Relaxed structures from a DFT study of As substituting for Si at the (103)[010] symmetric tilt grain boundary in C11b MoSi2

They can include metastable forms and reference structures, such as a clean host or a free molecule. Learned potentials proposed many of the starting structures, and made any amorphous part.

A periodic cell (AsMo60Si119), relaxed in r2SCAN with the first 15 atoms held:
180
Lattice="8.0044 6.1925 0 -8.0044 6.1925 0 0 0 24.2458" pbc="T T T"
Si -2.401 2.335 0
Si 0.8 2.334 0
Mo -4.002 4.344 0
Mo -0.8 4.344 0
Mo 2.401 4.343 0
Mo 5.603 4.344 0
Si -5.603 6.363 0
Si -2.401 6.364 0
Si 0.8 6.364 0
Si 4.002 6.364 0
Si 7.204 6.364 0
Si -4.002 8.527 0
Si -0.8 8.527 0
Si 2.401 8.527 0
Mo 0.8 10.536 0
Mo -0.77 1.862 2.021
Si -2.386 3.917 2.018
Si 0.816 3.917 2.018
Si 4.018 3.917 2.018
Si -7.186 5.998 2.017
Si -3.985 5.998 2.017
Si -0.783 5.997 2.017
Si 2.418 5.998 2.017
Si 5.62 5.998 2.017
Mo -5.573 8.054 2.021
Mo -2.371 8.054 2.021
Mo 0.831 8.054 2.021
Mo 4.033 8.054 2.021
Si -0.785 10.11 2.018
Si 2.417 10.11 2.018
Si 0.819 1.438 4.026
Si 2.421 3.523 4.05
Mo -5.584 5.58 4.036
Mo -2.383 5.579 4.037
Mo 0.818 5.58 4.036
Mo 4.021 5.58 4.037
Si -3.983 7.63 4.025
Si -0.783 7.63 4.025
Si 2.419 7.63 4.026
Si 5.622 7.631 4.026
Si 0.82 9.716 4.05
Mo -0.782 11.773 4.037
Si -3.983 3.523 4.051
Si -0.781 3.523 4.051
Si -2.382 9.715 4.05
Si -3.982 5.151 6.041
Si -0.781 5.151 6.041
Si 2.42 5.151 6.039
Si 5.623 5.152 6.039
Si 0.821 11.343 6.04
Si -0.779 1.043 6.069
Mo -2.382 3.095 6.06
Mo 0.82 3.097 6.058
Si -5.578 7.236 6.067
Si -2.381 7.234 6.071
Si 0.816 7.236 6.067
Si 4.021 7.235 6.069
Mo -3.983 9.289 6.058
Mo -0.782 9.289 6.058
Mo 2.42 9.289 6.058
Si -0.78 2.672 8.06
Si 2.421 2.669 8.061
Si 4.024 4.75 8.083
Si -5.581 4.756 8.084
Si -2.382 4.757 8.088
Si 0.817 4.756 8.084
Mo -7.18 6.805 8.074
Mo -3.983 6.805 8.082
Mo -0.782 6.805 8.082
Mo 2.416 6.806 8.073
Mo 5.622 6.804 8.085
Si -2.382 8.862 8.063
Si 0.819 8.861 8.061
Si 4.02 8.864 8.061
Si -0.784 10.942 8.083
Si -2.383 2.285 10.091
Si 0.823 2.281 10.099
Mo -3.971 4.329 10.099
Mo -0.766 4.329 10.099
Mo 2.436 4.332 10.094
Si -5.582 6.387 10.098
Si -2.384 6.387 10.101
Si 0.815 6.387 10.098
Si 3.977 6.406 10.054
Si 7.263 6.404 10.054
Si -3.981 8.468 10.096
Si -0.788 8.467 10.096
Si 2.413 8.474 10.1
Mo -2.37 10.52 10.091
Mo 0.83 10.525 10.096
Mo -0.799 1.842 12.122
Si 3.964 3.827 12.125
Si -2.401 3.86 12.123
Si 0.809 3.868 12.122
Si -7.204 6.01 12.124
Si -4.002 6.015 12.123
Si -0.8 6.015 12.123
Si 2.402 6.01 12.122
As 5.603 6.014 12.123
Mo -5.609 8.037 12.123
Mo -2.401 8.044 12.123
Mo 0.807 8.037 12.123
Mo 4.002 8.034 12.124
Si -0.762 10.019 12.121
Si 2.393 10.06 12.124
Si 0.789 2.281 14.146
Mo -4.036 4.329 14.147
Mo -0.831 4.329 14.147
Mo 2.373 4.332 14.15
Si -5.617 6.387 14.148
Si -2.418 6.387 14.145
Si 0.78 6.387 14.148
Si 2.379 8.473 14.147
Si -2.419 2.285 14.155
Mo 5.572 4.328 14.155
Si 3.943 6.404 14.192
Si 7.229 6.405 14.192
Si -4.014 8.467 14.15
Si -0.822 8.468 14.15
Mo 0.766 10.525 14.152
Mo 0.786 0.613 16.173
Si -0.818 2.672 16.185
Si 2.382 2.669 16.185
Si 3.986 4.749 16.162
Si -5.62 4.756 16.161
Si -2.42 4.756 16.158
Si 0.779 4.756 16.161
Mo -4.021 6.805 16.164
Mo -0.82 6.804 16.164
Mo 2.377 6.806 16.172
Mo 5.584 6.804 16.161
Si -2.42 8.863 16.183
Si 0.781 8.862 16.185
Si 3.981 8.864 16.185
Si -0.822 10.942 16.163
Si -0.819 1.043 18.177
Mo -2.42 3.095 18.185
Mo 0.782 3.097 18.188
Mo 3.983 3.097 18.188
Si -4.022 5.151 18.205
Si -0.821 5.151 18.205
Si 2.381 5.151 18.206
Si 5.583 5.152 18.207
Si -5.618 7.236 18.179
Si -2.421 7.234 18.175
Si 0.776 7.236 18.179
Si 3.981 7.235 18.177
Mo -0.82 9.289 18.188
Mo 2.382 9.289 18.188
Si 0.782 11.344 18.206
Si 0.782 1.438 20.22
Si -4.022 3.523 20.195
Si -0.82 3.523 20.195
Si 2.382 3.523 20.196
Mo -5.621 5.58 20.21
Mo -2.42 5.58 20.208
Mo 0.781 5.58 20.21
Mo 3.983 5.581 20.209
Mo 7.185 5.581 20.209
Si -4.02 7.631 20.221
Si -0.82 7.631 20.221
Si 2.382 7.631 20.22
Si 5.584 7.631 20.22
Si -2.421 9.715 20.196
Si 0.781 9.716 20.196
Mo -0.832 1.862 22.225
Mo 2.37 1.862 22.225
Si -2.418 3.917 22.227
Si 0.784 3.917 22.228
Si 3.986 3.918 22.228
Si -7.221 5.998 22.229
Si -4.019 5.997 22.229
Si -0.818 5.998 22.229
Si 2.384 5.998 22.229
Si 5.586 5.998 22.229
Mo -2.432 8.054 22.225
Mo 0.769 8.055 22.225
Mo 3.971 8.054 22.225
Si -0.817 10.11 22.228
Si 2.385 10.11 22.228

A periodic cell (AsMo60Si119), relaxed in r2SCAN with the first 15 atoms held:
180
Lattice="8.0044 6.1925 0 -8.0044 6.1925 0 0 0 24.2458" pbc="T T T"
Si -2.401 2.335 0
Si 0.8 2.334 0
Mo -4.002 4.344 0
Mo -0.8 4.344 0
Mo 2.401 4.343 0
Mo 5.603 4.344 0
Si -5.603 6.363 0
Si -2.401 6.364 0
Si 0.8 6.364 0
Si 4.002 6.364 0
Si 7.204 6.364 0
Si -4.002 8.527 0
Si -0.8 8.527 0
Si 2.401 8.527 0
Mo 0.8 10.536 0
Mo -0.75 1.861 2.021
Si -2.376 3.917 2.017
Si 0.827 3.917 2.018
Si 4.029 3.917 2.017
Si -7.175 5.998 2.017
Si -3.973 5.998 2.017
Si -0.772 5.998 2.017
Si 2.43 5.998 2.017
Si 5.632 5.998 2.017
Mo -5.552 8.054 2.022
Mo -2.35 8.054 2.022
Mo 0.852 8.054 2.021
Mo 4.053 8.053 2.022
Si -0.773 10.109 2.018
Si 2.429 10.11 2.017
Si 0.831 1.438 4.025
Si -0.772 3.524 4.047
Si 2.433 3.523 4.048
Mo -5.571 5.58 4.038
Mo -2.369 5.58 4.037
Mo 0.832 5.58 4.038
Mo 4.034 5.579 4.039
Si -3.971 7.631 4.025
Si -0.768 7.63 4.025
Si 2.433 7.63 4.026
Si 5.634 7.63 4.026
Si -2.367 9.716 4.049
Si 0.838 9.716 4.047
Mo -0.767 11.772 4.038
Si -3.969 3.522 4.051
Si -3.969 5.149 6.043
Si -0.767 5.15 6.041
Si 2.434 5.152 6.039
Si 5.638 5.152 6.039
Si 0.835 11.342 6.041
Si -0.767 1.042 6.071
Mo -2.369 3.094 6.06
Mo 0.828 3.096 6.054
Si -5.565 7.228 6.07
Si -2.37 7.229 6.07
Si 0.836 7.233 6.071
Si 4.037 7.235 6.072
Mo -3.97 9.288 6.062
Mo -0.763 9.289 6.054
Mo 2.434 9.286 6.061
Si 2.396 2.684 8.021
Si -2.33 8.876 8.024
Si -0.77 2.668 8.064
Si -5.567 4.752 8.086
Si -2.373 4.752 8.084
Si 0.829 4.757 8.089
Si 4.036 4.764 8.079
Mo -7.167 6.805 8.086
Mo -3.969 6.796 8.075
Mo -0.769 6.803 8.085
Mo 2.433 6.802 8.085
Mo 5.639 6.804 8.084
Si 0.837 8.86 8.064
Si 4.036 8.858 8.066
Si -0.763 10.95 8.088
Si -2.371 2.273 10.105
Si 0.819 2.27 10.106
Mo -3.946 4.331 10.1
Mo -0.737 4.325 10.098
Mo 2.464 4.327 10.098
Si -5.608 6.342 10.115
Si -2.33 6.338 10.114
Si 0.83 6.388 10.105
Si 4.034 6.386 10.103
Si 7.235 6.386 10.104
As -3.971 8.467 10.103
Si -0.76 8.465 10.103
Si 2.43 8.465 10.105
Mo -2.342 10.521 10.09
Mo 0.85 10.516 10.098
Mo -0.798 1.847 12.126
Si -2.401 3.856 12.128
Si 0.796 3.861 12.131
Si -7.21 6.015 12.133
Si -4.002 6.005 12.137
Si -0.794 6.016 12.136
Si 2.396 6.021 12.128
Si 5.609 6.017 12.126
Mo -5.601 8.042 12.123
Mo -2.405 8.043 12.121
Mo 0.798 8.04 12.126
Mo 4.003 8.039 12.123
Si 2.399 10.048 12.127
Si -0.802 10.054 12.126
Si 3.99 3.906 12.187
Si -2.43 2.278 14.149
Mo -4.056 4.333 14.148
Si 2.373 8.47 14.15
Si 0.768 2.279 14.153
Mo -0.855 4.333 14.151
Mo 2.343 4.336 14.158
Mo 5.553 4.336 14.16
Si -5.635 6.39 14.151
Si -2.429 6.392 14.151
Si 0.771 6.391 14.154
Si 3.973 6.393 14.152
Si 7.173 6.39 14.153
Si -4.032 8.472 14.153
Si -0.828 8.473 14.152
Mo 0.747 10.525 14.15
Mo 0.768 0.615 16.166
Si -0.834 2.671 16.185
Si 2.367 2.672 16.186
Si -5.635 4.756 16.159
Si -2.434 4.756 16.159
Si 0.765 4.758 16.165
Si 3.97 4.757 16.165
Mo -4.035 6.807 16.163
Mo -0.834 6.807 16.166
Mo 2.368 6.807 16.167
Mo 5.57 6.807 16.167
Si -2.433 8.865 16.186
Si 0.768 8.864 16.184
Si 3.969 8.864 16.184
Si -0.83 10.95 16.164
Si -0.834 1.044 18.175
Mo -2.434 3.098 18.188
Mo 0.768 3.098 18.189
Mo 3.97 3.098 18.189
Si -4.036 5.153 18.204
Si -0.835 5.153 18.205
Si 2.368 5.153 18.206
Si 5.57 5.153 18.206
Si -5.637 7.236 18.175
Si -2.435 7.236 18.175
Si 0.767 7.236 18.175
Si 3.969 7.236 18.175
Mo -0.832 9.29 18.189
Mo 2.37 9.29 18.188
Si 0.768 11.345 18.205
Si 0.769 1.439 20.219
Si -4.035 3.524 20.195
Si -0.833 3.524 20.195
Si 2.369 3.524 20.195
Mo -5.635 5.581 20.209
Mo -2.434 5.581 20.209
Mo 0.768 5.581 20.21
Mo 3.97 5.581 20.21
Mo 7.172 5.581 20.21
Si -4.033 7.632 20.22
Si -0.832 7.632 20.219
Si 2.37 7.632 20.219
Si 5.572 7.632 20.219
Si -2.434 9.717 20.195
Si 0.768 9.717 20.195
Mo -0.852 1.862 22.225
Mo 2.349 1.862 22.226
Si -2.428 3.918 22.227
Si 0.774 3.918 22.227
Si 3.975 3.917 22.227
Si -7.233 5.998 22.228
Si -4.031 5.998 22.228
Si -0.829 5.998 22.228
Si 2.373 5.998 22.228
Si 5.574 5.998 22.228
Mo -2.453 8.055 22.226
Mo 0.749 8.055 22.225
Mo 3.95 8.055 22.226
Si -0.827 10.11 22.227
Si 2.374 10.11 22.227

A periodic cell (AsMo60Si119), relaxed in r2SCAN with the first 15 atoms held:
180
Lattice="8.0044 6.1925 0 -8.0044 6.1925 0 0 0 24.2458" pbc="T T T"
Si -2.401 2.335 0
Si 0.8 2.334 0
Mo -4.002 4.344 0
Mo -0.8 4.344 0
Mo 2.401 4.343 0
Mo 5.603 4.344 0
Si -5.603 6.363 0
Si -2.401 6.364 0
Si 0.8 6.364 0
Si 4.002 6.364 0
Si 7.204 6.364 0
Si -4.002 8.527 0
Si -0.8 8.527 0
Si 2.401 8.527 0
Mo 0.8 10.536 0
Mo -0.775 1.862 2.02
Si -2.388 3.918 2.017
Si 0.814 3.918 2.017
Si 4.016 3.918 2.018
Si -7.19 5.999 2.015
Si -3.988 5.999 2.015
Si -0.786 5.999 2.016
Si 2.417 5.998 2.015
Si 5.618 5.998 2.016
Mo -5.577 8.055 2.02
Mo -2.376 8.055 2.022
Mo 0.825 8.055 2.021
Mo 4.027 8.055 2.02
Si -0.788 10.111 2.018
Si 2.414 10.111 2.017
Si 0.815 1.439 4.025
Si -3.986 3.524 4.047
Si -0.784 3.523 4.047
Si 2.418 3.525 4.049
Mo -5.588 5.582 4.035
Mo -2.385 5.582 4.036
Mo 0.818 5.581 4.035
Mo 4.018 5.581 4.037
Si -3.987 7.632 4.025
Si -0.784 7.632 4.025
Si 2.418 7.632 4.025
Si 5.619 7.629 4.024
Si 0.817 9.717 4.049
Mo -0.784 11.773 4.037
Si -2.385 9.717 4.05
Si -3.991 5.154 6.033
Si -0.778 5.154 6.033
Si 2.418 5.153 6.041
Si 5.62 5.154 6.042
Si 0.817 11.346 6.041
Si -0.783 1.043 6.071
Mo -2.385 3.093 6.052
Mo 0.818 3.098 6.057
Si -5.589 7.237 6.066
Si -2.384 7.238 6.067
Si 0.821 7.237 6.066
Si 4.019 7.235 6.071
Mo -3.986 9.291 6.059
Mo -0.783 9.291 6.059
Mo 2.417 9.291 6.057
Si -2.385 4.721 8.036
Si -0.78 2.666 8.064
Si 2.413 2.674 8.058
Si -5.587 4.756 8.085
Si 0.818 4.757 8.085
Si 4.016 4.761 8.09
Mo -7.186 6.807 8.082
Mo -3.988 6.81 8.074
Mo -0.781 6.81 8.074
Mo 2.417 6.808 8.082
Mo 5.62 6.805 8.086
Si -2.385 8.877 8.056
Si 0.823 8.866 8.057
Si 4.015 8.858 8.064
Si -0.781 10.953 8.09
Si -2.386 2.282 10.106
Si 0.814 2.278 10.104
Mo -3.971 4.342 10.092
Mo -0.773 4.341 10.091
Mo 2.423 4.339 10.098
Si -5.599 6.394 10.105
As -2.384 6.391 10.091
Si 0.828 6.392 10.104
Si 4.017 6.392 10.104
Si 7.219 6.392 10.104
Si -4.029 8.512 10.095
Si -0.74 8.514 10.093
Si 2.417 8.47 10.104
Mo -2.373 10.519 10.106
Mo 0.836 10.53 10.098
Mo -0.8 1.857 12.123
Si -2.401 3.874 12.142
Si 0.798 3.863 12.129
Si 4.004 3.863 12.132
Si -7.203 6.02 12.129
Si 2.401 6.019 12.129
Si 5.603 6.025 12.128
Mo -5.601 8.043 12.123
Mo -2.401 8.042 12.129
Mo 0.799 8.042 12.122
Mo 4.002 8.05 12.122
Si -0.804 10.054 12.133
Si 2.403 10.055 12.131
Si -4.028 5.999 12.169
Si -0.773 5.998 12.171
Si 3.989 6.392 14.149
Si 7.189 6.392 14.15
Si -4.011 8.468 14.149
Si -0.821 8.468 14.149
Si -2.416 2.28 14.152
Si 0.788 2.279 14.15
Mo -4.033 4.329 14.168
Mo -0.822 4.328 14.169
Mo 2.379 4.333 14.151
Mo 5.577 4.336 14.153
Si -5.625 6.39 14.159
Si -2.416 6.381 14.152
Si 0.793 6.39 14.159
Si 2.385 8.471 14.151
Mo 0.77 10.525 14.151
Mo 0.784 0.613 16.167
Si -0.816 2.67 16.188
Si 2.387 2.67 16.184
Si -5.621 4.754 16.165
Si -2.418 4.755 16.168
Si 0.786 4.754 16.165
Si 3.987 4.755 16.16
Mo -4.019 6.805 16.169
Mo -0.817 6.805 16.169
Mo 2.385 6.805 16.167
Mo 5.587 6.807 16.168
Si -2.418 8.863 16.184
Si 0.782 8.863 16.184
Si 3.985 8.862 16.188
Si -0.818 10.948 16.16
Si -0.817 1.042 18.176
Mo -2.418 3.097 18.193
Mo 0.786 3.096 18.191
Mo 3.986 3.097 18.189
Si -4.019 5.151 18.207
Si -0.817 5.151 18.207
Si 2.386 5.152 18.206
Si 5.586 5.152 18.204
Si -5.62 7.235 18.176
Si -2.418 7.234 18.176
Si 0.784 7.235 18.176
Si 3.986 7.235 18.177
Mo -0.817 9.289 18.189
Mo 2.384 9.289 18.191
Si 0.783 11.344 18.206
Si 0.785 1.438 20.22
Si -4.019 3.523 20.197
Si -0.816 3.523 20.197
Si 2.386 3.523 20.196
Mo -5.619 5.58 20.211
Mo -2.417 5.58 20.211
Mo 0.785 5.58 20.211
Mo 3.986 5.58 20.211
Mo 7.188 5.58 20.21
Si -4.018 7.63 20.22
Si -0.816 7.63 20.22
Si 2.385 7.63 20.22
Si 5.587 7.63 20.221
Si -2.418 9.715 20.195
Si 0.784 9.715 20.196
Mo -0.826 1.862 22.226
Mo 2.375 1.862 22.227
Si -2.415 3.917 22.227
Si 0.787 3.917 22.227
Si 3.989 3.917 22.227
Si -7.219 5.997 22.229
Si -4.017 5.997 22.229
Si -0.815 5.997 22.229
Si 2.387 5.997 22.229
Si 5.589 5.997 22.229
Mo -2.428 8.054 22.227
Mo 0.774 8.054 22.227
Mo 3.976 8.054 22.227
Si -0.814 10.11 22.227
Si 2.388 10.11 22.227

A periodic cell (AsMo60Si119), relaxed in r2SCAN with the first 15 atoms held:
180
Lattice="8.0044 6.1925 0 -8.0044 6.1925 0 0 0 24.2458" pbc="T T T"
Si -2.401 2.335 0
Si 0.8 2.334 0
Mo -4.002 4.344 0
Mo -0.8 4.344 0
Mo 2.401 4.343 0
Mo 5.603 4.344 0
Si -5.603 6.363 0
Si -2.401 6.364 0
Si 0.8 6.364 0
Si 4.002 6.364 0
Si 7.204 6.364 0
Si -4.002 8.527 0
Si -0.8 8.527 0
Si 2.401 8.527 0
Mo 0.8 10.536 0
Mo -0.776 1.862 2.018
Si -2.388 3.918 2.017
Si 0.813 3.918 2.017
Si 4.014 3.918 2.017
Si -7.189 5.998 2.016
Si -3.988 5.998 2.015
Si -0.786 5.998 2.016
Si 2.415 5.998 2.015
Si 5.617 5.998 2.015
Mo -5.579 8.055 2.018
Mo -2.378 8.055 2.018
Mo 0.825 8.055 2.017
Mo 4.027 8.055 2.018
Si -0.788 10.111 2.017
Si 2.414 10.11 2.017
Si 0.815 1.439 4.025
Si -3.984 3.525 4.047
Si -0.784 3.524 4.048
Si 2.416 3.525 4.047
Mo -5.587 5.581 4.033
Mo -2.386 5.582 4.033
Mo 0.816 5.582 4.033
Mo 4.017 5.582 4.033
Si -3.988 7.632 4.023
Si -0.785 7.632 4.023
Si 2.417 7.632 4.023
Si 5.618 7.631 4.025
Si -2.386 9.717 4.046
Si 0.818 9.717 4.046
Mo -0.785 11.775 4.033
Si -3.984 5.155 6.039
Si -0.784 5.153 6.038
Si 2.417 5.154 6.039
Si 5.619 5.154 6.036
Mo -0.785 9.292 6.047
Si 0.818 11.347 6.036
Si -0.783 1.044 6.069
Mo -2.385 3.099 6.055
Mo 0.816 3.099 6.055
Si -5.586 7.237 6.068
Si -2.385 7.237 6.066
Si 0.818 7.237 6.066
Si 4.019 7.237 6.067
Mo -3.99 9.292 6.05
Mo 2.421 9.292 6.05
Si -2.391 8.87 8.049
Si 0.824 8.869 8.048
Si -0.784 2.673 8.063
Si 2.416 2.674 8.061
Si -5.582 4.758 8.077
Si -2.383 4.759 8.085
Si 0.816 4.759 8.085
Si 4.015 4.757 8.077
Mo -7.186 6.81 8.073
Mo -3.985 6.81 8.078
Mo -0.783 6.807 8.072
Mo 2.418 6.81 8.077
Mo 5.62 6.809 8.073
Si 4.021 8.866 8.061
Si -0.783 10.95 8.071
Si -0.783 8.45 10.046
Si -2.386 2.281 10.098
Si 0.816 2.281 10.098
Mo -3.97 4.339 10.094
Mo -0.771 4.337 10.098
Mo 2.427 4.338 10.092
Si -5.584 6.394 10.091
Si -2.389 6.393 10.1
Si 0.82 6.392 10.1
Si 4.014 6.394 10.092
Si 7.22 6.396 10.085
Si -3.991 8.477 10.097
Si 2.421 8.477 10.096
Mo -2.38 10.532 10.066
Mo 0.836 10.532 10.063
Mo -0.8 1.846 12.123
Si -2.399 3.864 12.123
Si 0.799 3.864 12.123
Si 3.991 3.883 12.124
Si -7.172 6.041 12.122
Si -4.004 6.022 12.123
Si -0.8 6.031 12.123
Si 2.405 6.022 12.122
Si 5.573 6.042 12.124
Mo -5.597 8.051 12.123
Mo -2.398 8.065 12.123
Mo 0.798 8.065 12.122
Mo 3.997 8.051 12.123
As -0.801 10.081 12.123
Si 2.412 10.076 12.122
Si -2.416 2.281 14.148
Si 0.786 2.281 14.148
Mo -0.829 4.337 14.147
Si -2.42 6.392 14.146
Si 0.789 6.393 14.146
Si -4.021 8.477 14.15
Si 2.391 8.477 14.148
Mo -4.027 4.338 14.154
Mo 2.37 4.339 14.151
Mo 5.568 4.34 14.182
Si -5.614 6.394 14.154
Si 3.983 6.395 14.155
Si 7.189 6.396 14.161
Si -0.816 8.45 14.199
Mo 0.779 10.532 14.181
Mo 0.784 0.617 16.172
Si -0.817 2.674 16.183
Si 2.383 2.674 16.185
Si -5.615 4.757 16.168
Si -2.416 4.759 16.161
Si 0.783 4.759 16.161
Si 3.981 4.758 16.168
Mo -4.019 6.81 16.169
Mo -0.817 6.807 16.173
Mo 2.384 6.81 16.168
Mo 5.586 6.81 16.172
Si -2.424 8.87 16.197
Si 0.79 8.87 16.197
Si 3.988 8.867 16.185
Si -0.818 10.95 16.174
Si -0.817 1.045 18.177
Mo -2.416 3.099 18.191
Mo 0.784 3.099 18.191
Mo 3.982 3.1 18.195
Si -4.017 5.155 18.207
Si -0.817 5.153 18.208
Si 2.383 5.155 18.207
Si 5.586 5.154 18.21
Si -5.619 7.237 18.178
Si -2.419 7.237 18.18
Si 0.784 7.237 18.18
Si 3.985 7.237 18.178
Mo -0.816 9.292 18.199
Mo 2.389 9.292 18.196
Si 0.785 11.347 18.21
Si 0.785 1.439 20.221
Si -4.017 3.525 20.199
Si -0.816 3.524 20.198
Si 2.384 3.525 20.199
Mo -5.618 5.582 20.213
Mo -2.417 5.582 20.213
Mo 0.785 5.582 20.213
Mo 3.986 5.582 20.213
Mo 7.189 5.582 20.213
Si -4.018 7.632 20.222
Si -0.816 7.632 20.223
Si 2.387 7.632 20.222
Si 5.588 7.632 20.221
Si -2.418 9.717 20.2
Si 0.785 9.717 20.2
Mo -0.826 1.863 22.228
Mo 2.376 1.862 22.228
Si -2.414 3.918 22.229
Si 0.787 3.918 22.229
Si 3.989 3.918 22.229
Si -7.218 5.998 22.23
Si -4.016 5.998 22.231
Si -0.814 5.998 22.23
Si 2.387 5.998 22.231
Si 5.589 5.998 22.23
Mo -2.426 8.055 22.229
Mo 0.777 8.056 22.228
Mo 3.978 8.055 22.228
Si -0.813 10.111 22.229
Si 2.389 10.111 22.229

A slab (AsMo60Si119), relaxed in r2SCAN with the first 15 atoms held:
180
Lattice="8.0044 6.1925 0 -8.0044 6.1925 0 0 0 35.27" pbc="T T F"
Si -2.403 2.334 18.648
Si 0.799 2.334 18.648
Mo -4.004 4.343 18.646
Mo -0.802 4.343 18.646
Mo 2.4 4.343 18.646
Mo 5.601 4.343 18.646
Si -5.604 6.364 18.648
Si -2.403 6.364 18.648
Si 0.799 6.364 18.648
Si 4 6.364 18.648
Si 7.202 6.364 18.648
Si -4.004 8.526 18.648
Si -0.802 8.526 18.648
Si 2.4 8.526 18.648
Mo 0.799 10.535 18.646
Si -2.4 3.867 6.497
Si 0.802 3.867 6.497
Si 4.003 3.867 6.497
Si -0.799 10.059 6.497
Si 2.403 10.059 6.497
Mo -0.796 1.834 6.613
Si -7.204 6.068 6.578
Si -4.001 6.068 6.578
Si -0.8 6.068 6.579
Si 2.402 6.067 6.578
Si 5.604 6.068 6.579
Mo -5.599 8.026 6.613
Mo -2.397 8.027 6.613
Mo 0.805 8.027 6.613
Mo 4.007 8.027 6.613
Si -2.4 2.271 8.514
Si 0.802 2.271 8.514
Mo -4.003 4.355 8.53
Mo -0.801 4.355 8.529
Mo 2.401 4.355 8.53
Mo 5.603 4.355 8.529
Si -5.602 6.412 8.541
Si -2.4 6.413 8.541
Si 0.802 6.412 8.541
Si 4.003 6.412 8.541
Si 7.205 6.412 8.541
Si -4 8.463 8.514
Si -0.798 8.463 8.514
Si 2.403 8.463 8.514
Mo 0.8 10.548 8.53
Si -5.602 4.767 10.541
Si -2.401 4.767 10.541
Si 0.801 4.767 10.541
Si 4.003 4.767 10.541
Si -0.8 10.96 10.541
Mo 0.801 0.631 10.582
Si -0.8 2.688 10.564
Si 2.402 2.688 10.564
Mo -4.002 6.823 10.582
Mo -0.8 6.823 10.582
Mo 2.402 6.823 10.582
Mo 5.604 6.823 10.582
Si -2.401 8.881 10.564
Si 0.801 8.881 10.564
Si 4.003 8.881 10.564
Si -0.8 1.047 12.569
Mo -2.401 3.104 12.588
Mo 0.801 3.104 12.588
Mo 4.003 3.104 12.588
Si -4.002 5.16 12.593
Si -0.8 5.16 12.593
Si 2.402 5.16 12.593
Si 5.603 5.16 12.593
Si -5.602 7.24 12.569
Si -2.401 7.24 12.569
Si 0.801 7.24 12.569
Si 4.003 7.24 12.569
Mo -0.8 9.296 12.588
Mo 2.402 9.296 12.588
Si 0.801 11.353 12.593
Si 0.8 1.442 14.616
Si -4.002 3.527 14.589
Si -0.8 3.527 14.589
Si 2.402 3.527 14.589
Mo -5.603 5.584 14.613
Mo -2.401 5.584 14.613
Mo 0.801 5.584 14.613
Mo 4.002 5.584 14.613
Mo 7.204 5.584 14.613
Si -4.002 7.634 14.616
Si -0.8 7.634 14.616
Si 2.401 7.634 14.616
Si 5.603 7.634 14.616
Si -2.401 9.719 14.589
Si 0.801 9.719 14.589
Mo -0.799 1.863 16.63
Mo 2.402 1.863 16.629
Si -2.402 3.919 16.626
Si 0.8 3.919 16.626
Si 4.002 3.919 16.626
Si -7.204 5.997 16.628
Si -4.002 5.997 16.627
Si -0.8 5.997 16.627
Si 2.401 5.997 16.627
Si 5.603 5.997 16.628
Mo -2.4 8.055 16.63
Mo 0.802 8.055 16.629
Mo 4.003 8.055 16.629
Si -0.8 10.111 16.626
Si 2.401 10.111 16.626
Mo -0.805 1.863 20.661
Mo 2.397 1.863 20.662
Si -2.405 3.921 20.668
Si 0.797 3.92 20.668
Si 3.999 3.92 20.668
Si -7.207 5.998 20.668
Si -4.005 5.998 20.669
Si -0.804 5.998 20.669
Si 2.398 5.998 20.668
Si 5.6 5.998 20.668
Mo -2.406 8.055 20.663
Mo 0.795 8.055 20.662
Mo 3.997 8.055 20.661
Si -0.804 10.112 20.668
Si 2.398 10.113 20.668
Si 0.798 1.442 22.682
Si -4.006 3.525 22.702
Si -0.803 3.525 22.702
Si 2.399 3.524 22.704
Mo -5.605 5.586 22.685
Mo -2.405 5.586 22.686
Mo 0.796 5.586 22.685
Mo 3.998 5.583 22.683
Mo 7.201 5.583 22.683
Si -4.004 7.635 22.684
Si -0.805 7.635 22.684
Si 2.397 7.635 22.682
Si 5.6 7.634 22.679
Si -2.405 9.717 22.706
Si 0.797 9.717 22.704
Si -0.806 1.055 24.728
Mo -2.405 3.109 24.685
Mo 0.798 3.112 24.687
Mo 3.999 3.107 24.694
Si -4.004 5.17 24.706
Si -0.805 5.17 24.706
Si 2.399 5.17 24.704
Si 5.6 5.167 24.706
Si -5.604 7.246 24.735
Si -2.404 7.249 24.741
Si 0.795 7.246 24.735
Si 4.001 7.248 24.728
Mo -0.803 9.3 24.694
Mo 2.397 9.305 24.687
Si 0.796 11.363 24.704
Mo 0.801 0.646 26.736
Si -0.801 2.692 26.729
Si 2.39 2.709 26.722
Si -2.404 4.736 26.742
Mo 2.393 6.839 26.736
Mo 5.6 6.832 26.739
Si -2.405 8.896 26.744
Si 0.806 8.902 26.722
Si 3.997 8.884 26.729
Si -5.601 4.754 26.752
Si 0.793 4.754 26.753
Si 3.999 4.753 26.759
Mo -3.998 6.836 26.77
Mo -0.811 6.836 26.771
Si -0.803 10.945 26.759
Mo -4.01 4.308 28.64
Mo -0.796 4.308 28.641
Si 0.81 2.347 28.701
Si -2.407 2.355 28.685
Mo 2.384 4.335 28.652
Si 2.381 8.54 28.7
Si -4.054 8.591 28.686
Si -0.758 8.592 28.686
Mo -2.404 10.504 28.658
Mo 0.815 10.529 28.652
Si 4.005 6.338 28.782
Si 7.198 6.338 28.782
Si -5.621 6.375 28.771
Si 0.815 6.375 28.772
As -2.4 6.315 28.953
